Relaxed structures: PtIn2 with Au on 1 of 7 Pt sites and Al on 6 of 14 In sites

The cell and atoms relaxed within their starting symmetry. The learned potential PET-MAD chose the sites of any additives.

The crystal (Al6AuIn8Pt6), relaxed in r2SCAN:
21
Lattice="7.6021 -0.0229 -0.0359 -1.2898 7.5172 -0.0108 -1.2975 -1.5153 7.3691" pbc="T T T"
Au 6.095 7.353 0.01
In 6.309 2.405 0.234
Al 3.689 7.048 0.869
Pt 3.873 1.835 1.21
In 2.526 4.272 1.287
In 1.24 1.504 1.847
Pt -0.115 4.029 2.183
Al -1.354 6.162 2.458
Al 5.032 3.466 2.87
Pt 3.769 5.784 3.127
Al 3.798 0.571 3.388
Al 1.296 5.38 3.914
Pt 1.349 0.042 4.1
In 0.012 2.594 4.451
In 6.318 -0.213 4.957
Pt 4.969 2.207 5.043
Al 3.727 4.44 5.332
In 2.508 1.681 6.017
Pt 1.42 4.182 6.249
In 1.274 -1.084 6.578
In -1.274 3.627 7.054
